Relaxed structures from a DFT study of interstitial F in amorphous In-Ga-Zn oxide (In:Ga:Zn = 2:2:1)

They can include metastable forms and reference structures, such as a clean host or a free molecule. Learned potentials proposed many of the starting structures, and made any amorphous part.

A periodic cell (FGa28In28O98Zn14, charge -1), relaxed in r2SCAN:
169
Lattice="12.8972 0 0 0 12.8972 0 0 0 12.8972" pbc="T T T"
O 9.422 2.311 0.08
O 10.189 4.983 0.272
Ga 7.975 3.491 0.406
O 9.262 7.874 0.432
O 7.217 10.12 0.412
Ga 11.344 3.579 0.732
Zn 0.467 12.541 0.706
O 1.817 0.957 0.794
O 11.894 10.744 0.829
O 4.812 12.383 0.816
Ga 10.685 6.71 0.903
Ga 10.166 11.449 1.023
Ga 4.186 4.552 1.135
O 12.86 4.725 1.097
In 5.48 1.456 1.446
O 12.205 7.642 1.356
O 1.969 8.785 1.43
In 3.186 10.918 1.446
Zn 6.509 11.552 1.445
F 7.473 0.423 1.46
Ga 8.265 8.982 1.469
O 3.957 2.847 1.648
O 5.857 5.378 1.606
O 2.765 5.601 1.634
O 4.593 9.402 1.814
Zn 0.114 9.48 1.794
O 10.461 0.062 2.011
In 9.187 1.709 2.206
O 8.179 3.597 2.235
O 9.391 10.264 2.186
O 1.331 11.309 2.198
Zn 2.442 1.811 2.407
Ga 1.228 4.85 2.388
O 10.966 3.022 2.48
O 10.575 6.213 2.788
In 2.805 7.478 2.825
O 7.204 8.361 2.82
O 1.353 3.23 3.146
O 12.81 0.566 3.247
Zn 9.601 4.624 3.214
Ga 5.784 9.475 3.244
Ga 12.056 7.239 3.273
O 6.268 11.246 3.305
Ga 6.039 5.824 3.351
O 5.73 1.296 3.532
O 0.911 6.336 3.458
O 12.165 9.156 3.506
Ga 1.294 12.382 3.739
Ga 11.076 0.074 3.78
O 2.919 0.329 3.789
O 4.501 6.793 3.784
Zn 10.287 9.869 3.863
O 8.558 0.869 3.987
In 12.546 2.592 4.148
Zn 6.983 12.748 4.272
O 5.416 4.363 4.359
O 7.429 6.175 4.444
O 2.391 8.782 4.386
Ga 5.628 2.606 4.775
O 9.737 8.309 4.813
O 10.681 11.517 4.752
O 10.979 1.459 5.029
O 5.708 9.003 5.024
O 9.195 4.122 5.113
In 7.723 8.172 5.13
In 0.457 9.375 5.203
O 0.944 11.406 5.22
O 12.04 4.415 5.258
O 12.462 7.375 5.36
O 2.454 4.577 5.51
In 0.737 5.672 5.614
In 4.102 5.735 5.617
In 3.994 12.877 5.613
In 9.02 2.014 5.656
O 0.703 2.083 5.899
Ga 3.425 9.095 5.891
O 4.271 2.116 5.959
O 4.118 10.781 5.994
In 7.32 4.902 6.128
O 6.121 12.455 6.109
O 6.951 2.703 6.16
O 7.905 10.133 6.187
Ga 6.024 10.505 6.226
Zn 2.409 2.715 6.252
Ga 10.57 4.495 6.328
In 10.827 7.981 6.521
O 3.922 7.532 6.743
O 11.818 9.912 6.748
In 10.52 11.94 6.768
O 8.925 0.39 6.93
O 1.764 9.344 6.948
O 5.41 5.075 7.098
O 7.469 7.08 7.061
O 2.657 0.092 7.246
Zn 12.227 1.966 7.221
O 10.41 6.044 7.251
In 1.069 11.685 7.253
O 10.329 2.946 7.381
O 1.341 6.122 7.596
O 12.227 0.022 7.697
Zn 5.63 7.538 7.713
In 5.079 3.191 7.871
O 5.946 9.549 7.913
In 7.189 0.368 7.97
O 8.221 4.682 8.037
Ga 1.54 7.895 8.097
O 2.969 2.999 8.278
Ga 8.845 6.509 8.27
O 9.678 8.321 8.277
In 8.231 9.915 8.28
O 9.972 11.119 8.591
O 5.411 1.232 8.665
O 12.864 2.895 8.84
Ga 9.103 3.274 8.807
In 1.499 4.42 8.867
O 12.72 8.041 8.851
In 11.551 9.801 8.882
In 3.324 0.807 9.096
O 0.509 11.044 9.216
O 7.149 11.57 9.196
Zn 5.312 10.679 9.308
O 8.085 1.912 9.497
O 2.646 8.488 9.46
O 5.494 7.356 9.677
O 3.686 11.611 9.715
In 12.654 0.235 9.866
O 3.123 5.619 9.875
O 5.396 3.599 9.973
O 8.437 6.538 10.127
O 10.969 1.426 10.21
O 10.062 4.076 10.215
O 1.653 0.884 10.273
Ga 11.763 3.242 10.307
O 0.003 5.018 10.292
Ga 3.76 7.297 10.336
In 2.14 10.371 10.4
O 8.057 9.234 10.474
Ga 7.039 7.677 10.582
In 12.595 7.141 10.683
In 6.191 1.857 10.804
Ga 3.988 4.312 10.838
O 11.135 9.5 10.905
O 4.268 0.948 11.276
In 9.342 0.917 11.366
Ga 9.485 5.422 11.379
O 5.509 10.63 11.38
In 7.617 11.14 11.383
O 7.343 0.301 11.543
O 10.764 6.814 11.524
Zn 9.632 8.454 11.457
O 2.571 3.453 11.648
O 0.799 9.266 11.664
Ga 4.336 12.059 11.749
O 12.708 12.205 11.756
Ga 12.246 10.461 11.941
Zn 2.346 1.515 11.974
O 1.247 6.637 11.978
O 3.703 8.167 11.981
O 12.281 3.033 12.102
In 0.933 4.581 12.171
O 7.784 4.933 12.172
O 9.547 11.797 12.222
O 4.656 5.178 12.322
O 6.521 7.585 12.346
O 2.818 11.135 12.298
Ga 1.972 8.141 12.635
Ga 6.317 5.854 12.77
Zn 5.327 9.127 12.767
O 6.377 2.642 12.867

A periodic cell (FGa28In28O98Zn14, charge -1), relaxed in HSE06:
169
Lattice="12.8972 0 0 0 12.8972 0 0 0 12.8972" pbc="T T T"
O 9.423 2.308 0.075
O 10.229 5.014 0.254
Ga 7.974 3.473 0.396
O 9.274 7.885 0.426
O 7.246 10.135 0.402
Ga 11.357 3.6 0.737
Zn 0.485 12.535 0.701
O 1.821 0.959 0.786
O 11.92 10.758 0.825
O 4.814 12.403 0.808
Ga 10.665 6.721 0.939
Ga 10.188 11.452 1.028
Ga 4.189 4.549 1.147
O 12.891 4.702 1.101
F 7.476 0.436 1.447
In 5.486 1.463 1.443
O 12.19 7.639 1.378
O 1.976 8.759 1.436
In 3.197 10.926 1.432
Zn 6.507 11.561 1.428
Ga 8.28 8.997 1.463
O 3.96 2.838 1.632
O 5.852 5.381 1.614
O 2.764 5.582 1.659
Zn 0.115 9.473 1.805
O 4.623 9.458 1.791
O 10.467 0.06 2.026
In 9.203 1.709 2.198
O 8.196 3.585 2.216
O 9.427 10.254 2.179
O 1.363 11.309 2.204
Zn 2.445 1.802 2.407
Ga 1.232 4.829 2.408
O 10.971 3.025 2.471
O 10.568 6.214 2.806
In 2.761 7.454 2.849
O 7.217 8.369 2.802
O 1.349 3.213 3.167
Zn 9.617 4.599 3.212
Ga 5.81 9.491 3.226
O 12.815 0.55 3.284
Ga 12.053 7.236 3.289
O 6.308 11.251 3.29
Ga 6 5.822 3.36
O 5.734 1.317 3.516
O 0.896 6.314 3.471
O 12.171 9.152 3.523
Ga 11.074 0.078 3.792
O 2.915 0.321 3.818
O 4.468 6.796 3.783
Ga 1.302 12.365 3.752
Zn 10.29 9.878 3.879
O 8.565 0.884 3.974
In 12.56 2.575 4.179
O 5.346 4.356 4.324
Zn 6.978 12.769 4.261
O 2.361 8.755 4.403
O 7.375 6.17 4.465
Ga 5.611 2.616 4.767
O 9.716 8.317 4.819
O 10.678 11.53 4.777
O 10.968 1.475 5.019
O 5.733 9.01 4.998
O 9.2 4.131 5.115
In 7.712 8.163 5.13
In 0.446 9.363 5.225
O 0.942 11.388 5.233
O 12.051 4.395 5.294
O 12.442 7.364 5.361
O 2.437 4.606 5.536
In 9.011 2.025 5.639
In 0.718 5.677 5.638
In 4.1 5.731 5.614
In 3.993 12.867 5.627
O 0.705 2.067 5.92
Ga 3.404 9.088 5.894
O 4.269 2.104 5.958
O 4.119 10.765 5.957
O 6.959 2.722 6.111
In 7.317 4.899 6.136
O 6.112 12.45 6.104
Zn 2.409 2.732 6.242
O 7.899 10.123 6.194
Ga 6.023 10.501 6.211
Ga 10.563 4.497 6.335
In 10.804 7.984 6.514
O 3.943 7.529 6.719
O 11.817 9.88 6.753
In 10.505 11.967 6.777
O 8.911 0.409 6.919
O 1.76 9.321 6.953
O 5.401 5.029 7.071
O 7.459 7.075 7.058
Zn 12.226 1.979 7.242
O 10.402 6.053 7.243
In 1.053 11.711 7.249
O 2.673 0.059 7.261
O 10.324 2.951 7.383
O 1.319 6.124 7.618
O 12.217 0.024 7.709
Zn 5.631 7.574 7.711
In 5.047 3.181 7.875
O 5.941 9.569 7.904
In 7.19 0.365 7.972
O 8.232 4.686 8.023
Ga 1.523 7.896 8.116
O 2.954 3.002 8.276
Ga 8.835 6.515 8.264
O 9.66 8.321 8.266
In 8.231 9.918 8.268
O 5.406 1.228 8.644
O 9.975 11.105 8.562
Ga 9.097 3.278 8.803
O 12.859 2.91 8.854
In 1.501 4.419 8.874
O 12.72 8.052 8.885
In 11.555 9.805 8.877
In 3.332 0.784 9.099
O 0.519 11.049 9.2
O 7.164 11.569 9.186
Zn 5.328 10.686 9.316
O 8.067 1.922 9.471
O 2.641 8.488 9.466
O 5.49 7.38 9.675
O 3.687 11.598 9.724
In 12.664 0.234 9.873
O 3.124 5.619 9.894
O 5.371 3.573 9.972
O 8.409 6.52 10.114
O 10.979 1.412 10.231
O 10.057 4.069 10.216
O 1.658 0.887 10.256
Ga 11.755 3.235 10.316
O 0.02 5.011 10.298
Ga 3.761 7.301 10.332
In 2.138 10.371 10.395
O 8.053 9.235 10.469
Ga 7.039 7.676 10.579
In 12.587 7.1 10.672
In 6.197 1.848 10.792
Ga 3.989 4.313 10.851
O 11.126 9.555 10.895
O 4.28 0.935 11.252
In 9.359 0.911 11.384
Ga 9.485 5.431 11.369
Zn 9.647 8.473 11.444
O 5.527 10.642 11.384
In 7.631 11.141 11.38
O 7.37 0.299 11.501
O 10.742 6.831 11.455
O 2.565 3.463 11.652
O 0.814 9.286 11.671
Ga 4.342 12.056 11.746
O 12.725 12.204 11.746
Ga 12.261 10.466 11.937
Zn 2.353 1.521 11.964
O 1.213 6.644 11.995
O 3.696 8.153 11.98
O 12.276 3.051 12.104
In 0.935 4.585 12.174
O 7.8 4.941 12.2
O 9.55 11.812 12.239
O 4.672 5.158 12.334
O 6.514 7.576 12.337
O 2.834 11.127 12.294
Ga 1.969 8.142 12.631
Ga 6.323 5.852 12.783
Zn 5.33 9.125 12.76
O 6.387 2.621 12.852
